Relaxed point defects in Bi14Mo5O36 (C2)

Each is one defect in a periodic cell, named by the atoms that it adds and removes. Nearby atoms may have rearranged, and its site needn't be the most stable one. Unless it was free, the lattice is the bulk crystal's, which may come from another functional.

One O vacancy (Bi28Mo10O71, charge +2), loosely relaxed in r2SCAN:
109
Lattice="1.4572 -5.6651 -8.5401 -1.4572 -5.6651 8.5401 -17.2407 -2.8326 -0.0617" pbc="T T T"
O -13.728 -7.679 -7.609
O -0.131 -6.732 -7.205
Bi -9.836 -8.491 -6.611
O -3.347 -7.856 -6.26
Bi -15.37 -8.48 -5.817
O -8.234 -7.21 -5.839
O -11.211 -7.215 -5.367
O -5.925 -6.141 -5.355
O -13.861 -6.963 -4.853
O -13.799 -9.895 -4.805
Bi -3.705 -5.757 -4.772
Bi -6.493 -8.123 -4.54
O 0.649 -7.242 -4.343
O 0.704 -4.372 -4.263
Bi -9.342 -5.297 -4.042
Bi -12.106 -8.542 -3.92
O -2.016 -7.071 -3.826
O -1.99 -4.197 -3.759
Bi -15.04 -11.35 -3.48
Bi -14.908 -5.604 -3.381
O -9.88 -8.934 -3.308
O -4.716 -7.161 -3.312
O -4.659 -4.396 -3.258
O -7.5 -7.095 -2.922
Bi -0.503 -5.735 -2.853
O -7.59 -10.049 -2.619
O -7.655 -4.389 -2.567
Bi -3.234 -8.615 -2.315
O -12.48 -4.931 -2.316
Bi -3.213 -2.948 -2.33
O -15.601 -9.438 -1.875
Bi -5.889 -5.632 -1.922
Bi -8.691 -8.416 -1.654
O -13.544 -7.407 -1.693
Bi -8.656 -2.761 -1.67
O -10.345 -6.558 -1.613
O -16.484 -12.379 -1.364
O -13.473 -12.674 -1.283
O -0.783 -2.248 -1.236
O -2.167 -10.582 -0.983
O -13.165 -9.986 -0.984
Mo -11.73 -11.154 -0.857
O -1.221 -7.586 -0.896
Mo -11.499 -5.416 -0.9
O -2.11 -4.86 -0.891
Mo -14.498 -8.528 -0.781
O -16.059 -7.13 -0.741
O -5.175 -3.547 -0.658
O -5.078 -9.329 -0.572
O -10.453 -9.991 -0.531
O -10.41 -4.104 -0.363
O -4.034 -6.854 -0.236
O -4.039 -1.171 -0.165
Mo -0.027 -8.574 -0.03
Mo -17.113 -5.846 0.004
O -13.148 -3.78 0.102
O -6.771 -7.105 0.216
O -6.81 -1.398 0.291
Mo -2.791 -11.413 0.48
Mo -2.829 -5.753 0.481
O -11.634 -12.082 0.639
O -12.055 -6.254 0.581
O -16.097 -10.386 0.749
O -16.006 -4.713 0.74
Mo -5.714 -8.396 0.825
Mo -5.734 -2.705 0.827
O -14.279 -8.32 0.97
O -0.766 -9.561 1.263
O -0.745 -3.806 1.382
O -6.916 -9.491 1.544
Bi -8.574 -5.628 1.541
O -3.732 -4.64 1.491
O -6.918 -3.842 1.509
Bi -8.633 -11.287 1.6
O -1.739 -6.568 1.644
O -3.551 -10.38 1.679
Bi -11.382 -8.395 1.916
O -4.757 -7.872 2.244
Bi -14.14 -11.344 2.32
Bi -14 -5.763 2.276
O -9.684 -7.237 2.59
Bi -16.861 -8.553 2.739
O -9.804 -9.942 2.869
O -9.709 -4.315 2.857
O -7.325 -6.216 3.106
O -12.585 -9.954 3.289
Bi -2.388 -8.539 3.302
O -12.546 -7.171 3.262
O -12.577 -4.356 3.283
Bi -2.434 -2.884 3.268
O -15.318 -7.013 3.613
O -15.269 -9.946 3.749
Bi -5.125 -5.781 3.771
Bi -7.931 -8.145 3.949
O -17.946 -10.023 4.166
O -0.762 -4.384 4.219
Bi -10.722 -5.306 4.523
Bi -13.555 -8.527 4.726
O -3.449 -7.07 4.723
O -3.396 -4.196 4.803
O -6.156 -7.19 5.186
O -11.389 -8.942 5.296
O -6.107 -4.423 5.266
O -8.95 -7.115 5.565
Bi -1.912 -5.703 5.728
O -12.553 -6.302 6.25
Bi -7.344 -5.639 6.587
O -16.712 -9.167 6.7
Mo -15.832 -8.339 8.009

One O vacancy (Bi28Mo10O71, charge +1, atomic moments summing to 0.9 μB), loosely relaxed in r2SCAN:
109
Lattice="1.4572 -5.6651 -8.5401 -1.4572 -5.6651 8.5401 -17.2407 -2.8326 -0.0617" pbc="T T T"
O -13.72 -7.671 -7.599
O -0.13 -6.739 -7.201
Bi -9.867 -8.462 -6.594
O -3.354 -7.861 -6.265
Bi -15.361 -8.486 -5.819
O -8.25 -7.203 -5.814
O -5.917 -6.153 -5.362
O -11.214 -7.191 -5.327
O -13.848 -6.972 -4.851
O -13.82 -9.884 -4.791
Bi -3.688 -5.768 -4.755
Bi -6.503 -8.12 -4.532
O 0.64 -7.254 -4.346
O 0.72 -4.386 -4.246
Bi -9.35 -5.298 -4.041
Bi -12.152 -8.522 -3.875
O -2.012 -7.099 -3.819
O -1.994 -4.194 -3.766
Bi -15.039 -11.304 -3.43
O -9.888 -8.926 -3.303
O -4.715 -7.172 -3.306
Bi -14.854 -5.649 -3.332
O -4.662 -4.41 -3.255
O -7.5 -7.094 -2.913
Bi -0.443 -5.773 -2.829
O -7.598 -10.047 -2.605
O -7.664 -4.392 -2.546
Bi -3.222 -8.621 -2.324
O -12.497 -4.896 -2.325
Bi -3.202 -2.963 -2.34
O -15.585 -9.448 -1.974
Bi -5.896 -5.641 -1.919
O -13.563 -7.386 -1.837
Bi -8.668 -2.758 -1.668
Bi -8.709 -8.433 -1.64
O -10.373 -6.557 -1.642
O -16.462 -12.367 -1.365
O -13.453 -12.69 -1.266
O -0.808 -2.241 -1.231
O -2.172 -10.585 -0.971
O -13.091 -9.949 -1.005
Mo -11.713 -11.145 -0.865
O -1.206 -7.583 -0.916
Mo -11.524 -5.424 -0.913
O -2.132 -4.863 -0.885
Mo -14.491 -8.513 -0.777
O -16.067 -7.094 -0.764
O -5.088 -9.336 -0.569
O -5.18 -3.558 -0.647
O -10.356 -10.034 -0.533
O -10.431 -4.123 -0.368
O -4.039 -6.868 -0.226
O -4.048 -1.181 -0.161
Mo -0.004 -8.553 -0.04
Mo -17.119 -5.837 0.002
O -13.16 -3.8 0.12
O -6.771 -7.097 0.222
O -6.813 -1.389 0.272
Mo -2.794 -11.426 0.481
Mo -2.834 -5.761 0.487
O -12.065 -6.272 0.568
O -11.652 -12.038 0.675
O -16.069 -10.348 0.713
Mo -5.721 -8.397 0.825
O -16.015 -4.705 0.757
Mo -5.744 -2.697 0.823
O -14.228 -8.292 0.972
O -0.736 -9.538 1.256
O -0.733 -3.829 1.38
O -6.934 -9.488 1.534
Bi -8.595 -5.616 1.543
O -3.736 -4.656 1.508
O -6.94 -3.824 1.506
Bi -8.646 -11.288 1.605
O -1.732 -6.581 1.631
O -3.548 -10.388 1.679
Bi -11.395 -8.406 1.892
O -4.769 -7.884 2.249
Bi -14.126 -11.328 2.325
Bi -13.996 -5.778 2.265
O -9.684 -7.25 2.564
Bi -16.85 -8.549 2.76
O -9.731 -4.308 2.85
O -9.799 -9.94 2.878
O -7.342 -6.202 3.109
O -12.576 -9.942 3.286
Bi -2.361 -8.546 3.325
O -12.525 -7.166 3.251
O -12.586 -4.356 3.288
Bi -2.429 -2.908 3.27
O -15.298 -7.025 3.607
O -15.254 -9.955 3.755
Bi -5.125 -5.787 3.774
Bi -7.941 -8.139 3.938
O -17.949 -10.022 4.192
O -0.771 -4.386 4.22
Bi -10.776 -5.293 4.517
Bi -13.563 -8.503 4.72
O -3.446 -7.074 4.72
O -3.404 -4.215 4.799
O -6.157 -7.197 5.177
O -11.392 -8.939 5.297
O -6.11 -4.426 5.263
O -8.952 -7.125 5.568
Bi -1.891 -5.728 5.719
O -12.579 -6.277 6.198
Bi -7.354 -5.638 6.584
O -16.718 -9.165 6.718
Mo -15.829 -8.344 8.022

One Bi vacancy (Bi27Mo10O72, charge -3), loosely relaxed in r2SCAN:
109
Lattice="1.4572 -5.6651 -8.5401 -1.4572 -5.6651 8.5401 -17.2407 -2.8326 -0.0617" pbc="T T T"
O -13.696 -7.654 -7.717
O -0.343 -6.508 -6.834
Bi -9.901 -8.47 -6.642
O -3.318 -7.856 -6.286
O -8.208 -7.233 -5.942
Bi -15.303 -8.486 -5.776
O -5.8 -6.208 -5.479
O -11.141 -7.205 -5.312
O -13.906 -6.947 -4.911
O -13.806 -9.908 -4.802
Bi -3.709 -5.813 -4.81
Bi -6.543 -8.222 -4.544
O -16.509 -10.078 -4.317
O 0.701 -4.411 -4.275
Bi -9.148 -5.495 -3.881
O -1.962 -7.072 -3.818
Bi -11.905 -8.609 -3.739
O -1.935 -4.16 -3.705
Bi -14.835 -11.297 -3.409
O -4.649 -7.227 -3.364
Bi -14.864 -5.638 -3.39
O -9.842 -8.895 -3.305
O -4.68 -4.452 -3.296
O -7.394 -6.876 -3.167
O -7.32 -9.998 -3.072
Bi -0.441 -5.659 -2.813
O -7.618 -4.406 -2.54
O -12.45 -10.636 -2.324
Bi -3.187 -8.6 -2.315
O -12.642 -4.898 -2.283
Bi -3.294 -2.971 -2.31
Bi -5.947 -5.736 -1.992
O -15.44 -9.308 -1.791
O -10.481 -6.509 -1.713
Bi -8.732 -2.785 -1.581
O -13.457 -7.383 -1.459
O -16.543 -12.326 -1.384
O -16.543 -6.66 -1.37
O -2.127 -10.505 -0.909
Mo -11.621 -5.491 -0.896
O -2.169 -4.835 -0.913
Mo -11.573 -11.207 -0.842
O -1.195 -7.487 -0.791
O -1.241 -1.853 -0.812
O -5.194 -9.176 -0.708
O -5.126 -3.534 -0.714
Mo -14.406 -8.543 -0.553
Mo -14.431 -2.879 -0.55
O -10.552 -4.162 -0.356
O -10.513 -9.958 -0.251
O -3.981 -6.901 -0.177
O -4.013 -1.193 -0.192
Mo -0.002 -8.531 0.001
Mo -0.032 -2.866 -0.004
O -13.233 -9.696 0.131
O -13.282 -4.017 0.198
O -6.783 -1.458 0.274
O -6.73 -7.026 0.361
Mo -2.837 -11.384 0.485
Mo -2.83 -5.732 0.496
O -12.137 -12.076 0.649
O -12.015 -6.382 0.64
O -16.027 -10.347 0.722
O -16.073 -4.676 0.732
Mo -5.696 -8.368 0.827
O -15.129 -7.689 0.838
Mo -5.692 -2.743 0.8
O -0.737 -9.482 1.312
O -0.747 -3.841 1.305
O -3.796 -10.253 1.425
O -3.804 -4.627 1.445
O -6.85 -3.92 1.447
Bi -8.609 -5.678 1.546
Bi -8.575 -11.275 1.582
O -6.87 -9.482 1.554
O -1.782 -6.504 1.72
Bi -11.334 -8.522 1.928
Bi -13.987 -11.425 2.267
O -4.748 -7.844 2.28
Bi -13.973 -5.752 2.255
O -9.618 -7.317 2.583
Bi -16.782 -8.485 2.754
O -9.772 -4.314 2.788
O -9.7 -10.027 2.966
O -12.602 -7.258 3.19
O -7.365 -6.186 3.159
O -12.585 -4.313 3.221
O -12.577 -9.989 3.268
Bi -2.363 -8.499 3.342
Bi -2.329 -2.823 3.334
O -15.305 -7.001 3.658
O -15.268 -9.867 3.773
Bi -5.133 -5.804 3.753
Bi -8.002 -8.154 3.991
O -17.957 -7.229 4.207
O -0.74 -7.239 4.276
Bi -13.51 -8.617 4.721
O -3.454 -7.048 4.72
Bi -10.636 -5.118 4.65
O -3.353 -4.164 4.811
O -6.175 -7.159 5.202
O -5.979 -4.44 5.296
O -11.359 -9.066 5.351
O -8.978 -7.169 5.656
Bi -1.888 -5.663 5.728
Bi -7.405 -5.546 6.519
O -16.94 -9.329 6.778
O -14.929 -7.424 7.043
O -11.854 -6.688 7.004

One Bi vacancy (Bi27Mo10O72, charge -2, atomic moments summing to 0.9 μB), loosely relaxed in r2SCAN:
109
Lattice="1.4572 -5.6651 -8.5401 -1.4572 -5.6651 8.5401 -17.2407 -2.8326 -0.0617" pbc="T T T"
O -13.699 -7.649 -7.717
O -0.309 -6.502 -6.821
Bi -9.871 -8.482 -6.685
O -3.315 -7.847 -6.283
O -8.197 -7.232 -5.953
Bi -15.346 -8.502 -5.762
O -5.79 -6.198 -5.48
O -11.129 -7.253 -5.323
O -13.773 -7.062 -4.769
Bi -3.701 -5.799 -4.801
O -13.752 -9.852 -4.734
Bi -6.529 -8.206 -4.55
O -16.456 -10.079 -4.357
O 0.729 -4.39 -4.281
Bi -12.037 -8.655 -3.867
Bi -9.138 -5.486 -3.873
O -1.935 -7.068 -3.805
O -1.915 -4.15 -3.691
Bi -14.842 -11.337 -3.388
O -4.64 -7.204 -3.356
Bi -14.863 -5.637 -3.35
O -4.68 -4.428 -3.299
O -9.97 -8.969 -3.168
O -7.395 -6.863 -3.172
O -7.422 -9.956 -3.066
Bi -0.452 -5.634 -2.796
O -7.633 -4.384 -2.534
O -12.518 -10.584 -2.309
Bi -3.189 -8.589 -2.306
O -12.65 -4.905 -2.284
Bi -3.299 -2.952 -2.299
Bi -5.945 -5.714 -1.99
O -15.437 -9.335 -1.775
O -10.463 -6.504 -1.722
O -13.374 -7.481 -1.568
Bi -8.76 -2.758 -1.593
O -16.518 -12.322 -1.389
O -16.525 -6.645 -1.37
Mo -11.618 -11.206 -0.852
O -2.119 -10.494 -0.899
Mo -11.614 -5.5 -0.913
O -2.156 -4.846 -0.931
O -1.18 -7.496 -0.787
O -1.229 -1.849 -0.801
O -5.203 -9.168 -0.683
O -5.116 -3.533 -0.7
Mo -14.353 -8.573 -0.589
Mo -14.434 -2.869 -0.549
O -10.547 -4.173 -0.36
O -10.523 -10.002 -0.237
O -3.973 -6.887 -0.169
O -3.999 -1.183 -0.186
Mo -17.226 -11.37 -0.056
Mo -0.023 -2.866 0.005
O -13.225 -9.737 0.153
O -13.273 -3.995 0.197
O -6.773 -1.436 0.257
O -6.727 -6.986 0.364
Mo -2.818 -11.382 0.495
Mo -2.809 -5.728 0.496
O -12.167 -12.101 0.635
O -12.058 -6.398 0.609
O -16.021 -10.35 0.735
Mo -5.709 -8.341 0.838
O -15.044 -7.666 0.782
O -16.076 -4.693 0.786
Mo -5.691 -2.723 0.8
O -0.711 -9.492 1.323
O -0.748 -3.868 1.288
O -3.771 -10.259 1.444
Bi -8.594 -5.663 1.542
O -3.77 -4.621 1.453
O -6.858 -3.891 1.451
Bi -8.562 -11.267 1.575
O -6.896 -9.44 1.572
O -1.764 -6.513 1.721
Bi -11.302 -8.557 1.92
Bi -13.932 -5.814 2.193
Bi -13.984 -11.444 2.279
O -4.75 -7.834 2.287
O -9.623 -7.3 2.585
Bi -16.812 -8.501 2.76
O -9.783 -4.305 2.793
O -9.698 -10.018 2.963
O -12.581 -10.008 3.249
O -12.587 -7.279 3.173
O -7.374 -6.162 3.174
O -12.548 -4.332 3.19
Bi -2.366 -8.483 3.343
Bi -2.33 -2.821 3.334
O -15.313 -6.981 3.629
O -15.286 -9.913 3.759
Bi -5.139 -5.783 3.771
Bi -7.997 -8.135 3.995
O -17.965 -7.234 4.213
O -0.742 -7.224 4.288
Bi -10.669 -5.183 4.604
Bi -13.514 -8.632 4.703
O -3.463 -7.042 4.729
O -3.37 -4.165 4.813
O -6.191 -7.128 5.229
O -11.378 -9.064 5.338
O -6.025 -4.398 5.289
O -9.021 -7.131 5.633
Bi -1.903 -5.666 5.741
Bi -7.452 -5.5 6.51
O -16.947 -9.361 6.807
O -11.932 -6.691 6.941
O -14.956 -7.416 7.008

One interstitial O atom (Bi28Mo10O73, charge -2), loosely relaxed in r2SCAN:
111
Lattice="1.4572 -5.6651 -8.5401 -1.4572 -5.6651 8.5401 -17.2407 -2.8326 -0.0617" pbc="T T T"
O -13.669 -7.667 -7.7
O -0.303 -6.52 -6.876
Bi -9.867 -8.515 -6.622
O -3.195 -7.763 -6.289
O -8.182 -7.226 -5.957
Bi -15.327 -8.468 -5.798
O -5.883 -6.183 -5.361
O -11.128 -7.289 -5.316
O -13.86 -6.982 -4.881
O -13.822 -9.899 -4.814
Bi -3.689 -5.784 -4.777
Bi -6.574 -8.203 -4.565
O 0.719 -7.222 -4.272
O 0.716 -4.387 -4.281
Bi -9.3 -5.319 -4.07
Bi -12.073 -8.649 -3.797
O -1.981 -7.059 -3.809
O -1.938 -4.164 -3.715
Bi -14.872 -11.305 -3.416
Bi -14.866 -5.619 -3.409
O -4.68 -7.181 -3.345
O -4.657 -4.405 -3.274
O -9.93 -8.985 -3.23
O -7.49 -7.13 -2.919
O -7.529 -10.083 -2.791
Bi -0.421 -5.663 -2.814
O -7.592 -4.429 -2.599
O -12.448 -10.72 -2.414
Bi -3.222 -8.599 -2.334
O -12.606 -4.953 -2.276
Bi -3.233 -2.938 -2.295
Bi -5.9 -5.67 -1.96
O -10.478 -6.67 -1.859
O -15.444 -9.304 -1.828
Bi -8.732 -8.446 -1.573
Bi -8.692 -2.852 -1.563
O -13.388 -7.472 -1.482
O -16.537 -12.315 -1.38
O -16.503 -6.674 -1.358
Mo -11.583 -5.606 -0.963
Mo -11.647 -11.344 -0.898
O -2.124 -10.485 -0.905
O -2.126 -4.799 -0.898
O -1.215 -1.857 -0.865
O -1.219 -7.493 -0.836
O -5.142 -9.189 -0.706
O -5.181 -3.564 -0.669
Mo -14.382 -8.6 -0.574
Mo -14.368 -2.831 -0.543
O -10.504 -10.079 -0.446
O -10.468 -4.334 -0.441
O -3.981 -6.84 -0.228
O -3.992 -1.191 -0.237
O -13.254 -9.826 0.037
Mo -0.019 -8.514 -0.016
Mo -0.019 -2.864 -0.021
O -13.217 -3.971 0.17
O -6.683 -7.048 0.286
O -6.759 -1.436 0.359
Mo -2.825 -11.384 0.477
Mo -2.815 -5.706 0.488
O -9.406 -7.638 0.576
O -12.068 -6.378 0.603
O -12.081 -12.068 0.727
O -16.045 -10.318 0.685
O -16.057 -4.663 0.682
Mo -5.633 -8.363 0.823
O -15.041 -7.732 0.845
Mo -5.637 -2.718 0.864
O -0.728 -9.465 1.315
O -0.723 -3.819 1.311
O -3.777 -10.271 1.444
Bi -8.619 -5.82 1.541
O -3.766 -4.595 1.462
Bi -8.533 -11.271 1.568
O -6.781 -9.503 1.554
O -1.772 -6.519 1.684
O -6.73 -3.832 1.662
Bi -11.068 -8.315 1.783
O -4.662 -7.807 2.237
Bi -13.996 -5.798 2.239
Bi -13.944 -11.448 2.26
Bi -16.794 -8.485 2.733
O -9.684 -9.941 2.862
O -9.799 -4.276 2.947
O -9.79 -7.046 3.055
O -7.257 -6.396 3.062
O -12.633 -7.221 3.2
Bi -2.361 -8.494 3.334
O -12.57 -4.359 3.261
Bi -2.351 -2.82 3.317
O -12.593 -10.126 3.406
O -15.335 -6.996 3.636
O -15.285 -9.852 3.752
Bi -5.15 -5.802 3.751
Bi -7.977 -8.186 4.091
O -0.751 -7.223 4.282
O -0.736 -4.387 4.256
Bi -10.757 -5.363 4.532
Bi -13.516 -8.586 4.672
O -3.467 -7.059 4.741
O -3.381 -4.172 4.803
O -6.177 -7.162 5.243
O -6.095 -4.419 5.247
O -11.32 -9.015 5.312
Bi -1.889 -5.65 5.724
O -8.925 -7.172 5.765
Bi -7.375 -5.598 6.597
O -16.825 -9.248 6.728
O -11.972 -6.887 7.008
O -14.852 -7.302 7.13

One interstitial O atom (Bi28Mo10O73, charge -1, atomic moments summing to 0.9 μB), loosely relaxed in r2SCAN:
111
Lattice="1.4572 -5.6651 -8.5401 -1.4572 -5.6651 8.5401 -17.2407 -2.8326 -0.0617" pbc="T T T"
O -13.644 -7.678 -7.711
O -0.3 -6.532 -6.877
Bi -9.85 -8.495 -6.622
O -3.236 -7.781 -6.274
O -8.187 -7.205 -5.933
Bi -15.347 -8.472 -5.815
O -11.143 -7.298 -5.339
O -5.904 -6.16 -5.339
O -13.849 -6.999 -4.886
O -13.81 -9.899 -4.831
Bi -3.675 -5.772 -4.757
Bi -6.557 -8.145 -4.543
O 0.72 -7.219 -4.279
O 0.718 -4.384 -4.286
Bi -9.307 -5.308 -4.077
Bi -12.121 -8.643 -3.828
O -1.99 -7.057 -3.8
O -1.94 -4.167 -3.716
Bi -14.877 -11.309 -3.421
Bi -14.87 -5.626 -3.417
O -4.701 -7.163 -3.323
O -4.653 -4.394 -3.261
O -9.933 -8.996 -3.247
O -7.517 -7.149 -2.859
Bi -0.416 -5.663 -2.811
O -7.575 -4.401 -2.638
O -7.646 -10.084 -2.513
O -12.48 -10.71 -2.418
Bi -3.233 -8.6 -2.315
O -12.591 -4.944 -2.29
Bi -3.21 -2.929 -2.293
Bi -5.895 -5.635 -1.932
O -15.423 -9.3 -1.837
O -10.487 -6.673 -1.835
Bi -8.805 -8.429 -1.579
Bi -8.69 -2.82 -1.609
O -13.377 -7.457 -1.477
O -16.529 -12.314 -1.385
O -16.5 -6.681 -1.358
Mo -11.582 -5.583 -0.955
Mo -11.645 -11.342 -0.929
O -2.134 -10.481 -0.896
O -2.128 -4.802 -0.894
O -1.204 -1.857 -0.865
O -1.22 -7.504 -0.839
O -5.117 -9.226 -0.674
O -5.198 -3.555 -0.663
Mo -14.372 -8.593 -0.577
O -10.497 -10.069 -0.498
O -10.446 -4.319 -0.46
Mo -14.346 -2.847 -0.55
O -3.982 -6.845 -0.231
O -4.011 -1.174 -0.218
O -13.239 -9.811 0.045
Mo -0.014 -8.517 -0.02
Mo -0.012 -2.868 -0.019
O -13.187 -3.991 0.164
O -6.668 -7.061 0.293
O -6.776 -1.426 0.363
Mo -2.827 -11.378 0.491
Mo -2.821 -5.706 0.49
O -9.275 -7.816 0.592
O -12.011 -6.382 0.613
O -12.04 -12.07 0.705
O -16.04 -10.316 0.677
O -16.041 -4.674 0.685
Mo -5.621 -8.372 0.84
O -15.029 -7.724 0.843
Mo -5.667 -2.721 0.872
O -0.712 -9.471 1.316
O -0.72 -3.82 1.315
O -3.758 -10.268 1.485
O -3.78 -4.598 1.46
Bi -8.539 -11.248 1.57
O -6.766 -9.51 1.58
Bi -8.599 -5.794 1.551
O -6.783 -3.838 1.647
O -1.773 -6.514 1.687
Bi -11.154 -8.376 1.795
Bi -13.96 -11.452 2.234
Bi -14.002 -5.802 2.222
O -4.664 -7.795 2.253
Bi -16.809 -8.486 2.724
O -9.717 -9.935 2.857
O -9.812 -7.073 2.921
O -9.733 -4.283 2.964
O -7.283 -6.35 3.084
O -12.629 -7.254 3.174
O -12.573 -10.095 3.346
Bi -2.36 -8.488 3.331
O -12.544 -4.38 3.27
Bi -2.358 -2.825 3.321
O -15.326 -6.998 3.629
O -15.274 -9.872 3.728
Bi -5.148 -5.79 3.772
Bi -7.929 -8.192 4.083
O -0.742 -7.216 4.278
O -0.744 -4.383 4.251
Bi -10.775 -5.361 4.495
Bi -13.547 -8.598 4.665
O -3.46 -7.056 4.749
O -3.399 -4.177 4.814
O -6.167 -7.184 5.228
O -11.327 -9.003 5.282
O -6.139 -4.42 5.265
O -8.924 -7.137 5.696
Bi -1.887 -5.649 5.732
O -16.811 -9.256 6.729
Bi -7.366 -5.604 6.653
O -11.974 -6.862 6.934
O -14.835 -7.316 7.121

One interstitial O atom (Bi28Mo10O73, charge -3, atomic moments summing to 0.9 μB), loosely relaxed in r2SCAN:
111
Lattice="1.4572 -5.6651 -8.5401 -1.4572 -5.6651 8.5401 -17.2407 -2.8326 -0.0617" pbc="T T T"
O -13.681 -7.644 -7.683
O -0.267 -6.552 -6.916
Bi -9.868 -8.51 -6.632
O -3.189 -7.757 -6.298
O -8.214 -7.248 -5.891
Bi -15.313 -8.438 -5.801
O -5.892 -6.201 -5.369
O -11.163 -7.328 -5.349
O -13.877 -6.933 -4.906
O -13.842 -9.868 -4.808
Bi -3.721 -5.799 -4.779
Bi -6.61 -8.229 -4.502
O 0.709 -7.226 -4.256
O 0.707 -4.391 -4.285
Bi -9.259 -5.31 -4.015
Bi -12.04 -8.697 -3.778
O -1.99 -7.061 -3.806
O -1.94 -4.162 -3.712
Bi -14.838 -11.282 -3.419
Bi -14.848 -5.594 -3.418
O -9.9 -9.002 -3.287
O -4.688 -7.199 -3.342
O -4.661 -4.422 -3.276
O -7.493 -7.112 -2.913
O -7.508 -10.094 -2.849
Bi -0.424 -5.674 -2.829
O -7.594 -4.387 -2.644
O -12.386 -10.766 -2.515
Bi -3.217 -8.594 -2.327
Bi -3.259 -2.953 -2.291
O -12.62 -4.942 -2.242
Bi -5.965 -5.683 -1.984
O -10.596 -6.8 -1.921
O -15.451 -9.302 -1.849
Bi -8.853 -8.546 -1.479
O -13.423 -7.446 -1.511
Bi -8.773 -2.765 -1.527
O -16.543 -12.31 -1.379
O -16.482 -6.705 -1.327
Mo -11.608 -5.688 -0.978
Mo -11.658 -11.289 -0.893
O -2.117 -10.478 -0.885
O -2.118 -4.784 -0.868
O -1.211 -1.881 -0.916
O -1.228 -7.493 -0.834
O -5.132 -9.2 -0.67
O -5.149 -3.563 -0.667
Mo -14.392 -8.593 -0.593
O -10.442 -9.911 -0.505
O -10.428 -4.474 -0.472
Mo -14.339 -2.804 -0.516
O -3.995 -6.827 -0.22
O -3.992 -1.185 -0.244
O -13.238 -9.834 -0.062
Mo -0.019 -8.506 -0.017
Mo -0.013 -2.853 -0.035
O -13.212 -3.956 0.215
O -6.699 -7.038 0.286
O -6.779 -1.485 0.368
Mo -2.818 -11.394 0.483
O -9.47 -7.539 0.532
Mo -2.832 -5.697 0.496
O -12.14 -6.417 0.599
O -16.038 -4.616 0.594
O -16.041 -10.299 0.658
O -11.901 -11.952 0.819
Mo -5.676 -8.366 0.83
O -15.004 -7.767 0.872
Mo -5.632 -2.745 0.872
O -0.717 -9.447 1.327
O -0.675 -3.776 1.339
O -3.749 -10.301 1.49
O -6.846 -9.502 1.529
O -3.77 -4.579 1.479
Bi -8.589 -11.327 1.577
Bi -8.621 -5.777 1.557
Bi -11.064 -8.352 1.735
O -1.782 -6.505 1.686
O -6.693 -3.891 1.67
Bi -13.895 -11.451 2.248
O -4.703 -7.829 2.249
Bi -13.978 -5.811 2.213
Bi -16.787 -8.472 2.736
O -9.684 -9.953 2.866
O -9.807 -4.315 2.912
O -9.784 -7.086 3.031
O -7.28 -6.384 3.092
O -12.648 -7.244 3.174
O -12.571 -4.38 3.234
Bi -2.37 -8.498 3.348
Bi -2.337 -2.825 3.332
O -12.609 -10.147 3.449
O -15.347 -6.976 3.63
O -15.29 -9.819 3.767
Bi -5.174 -5.809 3.764
Bi -8.014 -8.204 4.103
O -0.748 -4.395 4.246
O -0.754 -7.227 4.283
Bi -10.757 -5.393 4.537
Bi -13.51 -8.571 4.672
O -3.464 -7.046 4.728
O -3.37 -4.16 4.824
O -11.332 -8.992 5.314
O -6.185 -7.166 5.257
O -6.077 -4.433 5.276
Bi -1.882 -5.655 5.713
O -8.941 -7.171 5.766
Bi -7.396 -5.614 6.585
O -16.742 -9.155 6.674
O -11.782 -6.799 7.048
O -14.768 -7.251 7.265
